Relaxed crystal structures

NaInS2 (I-42d), relaxed in r2SCAN:
{"group": "I-42d", "cell": {"a": 6.46, "c": 10.173}, "sites": [["Na", "4a", 0, 0, 0], ["In", "4b", 0, 0, 0.5], ["S", "8d", 0.2879, 0.25, 0.125]]}

SnP7 (P-3), relaxed in r2SCAN:
{"group": "P-3", "cell": {"a": 6.413, "c": 11.935}, "sites": [["Sn", "2c", 0, 0, 0.1199], ["P", "2d", "1/3", "2/3", 0.087], ["P", "6g", 0.3732, 0.3934, 0.1785], ["P", "6g", 0.3187, 0.4592, 0.3545]]}

SnP7 (R-3), relaxed in r2SCAN:
{"group": "R-3", "cell": {"a": 6.41, "c": 36.077}, "sites": [["Sn", "6c", 0, 0, 0.0397], ["P", "6c", 0, 0, 0.3046], ["P", "18f", 0.6261, 0.6064, 0.059], ["P", "18f", 0.6798, 0.5402, 0.1172]]}

SnP3 (R-3m), relaxed in r2SCAN:
{"group": "R-3m", "cell": {"a": 7.401, "c": 10.768}, "sites": [["Sn", "6c", 0, 0, 0.2544], ["P", "18h", 0.5135, 0.4865, 0.2852]]}
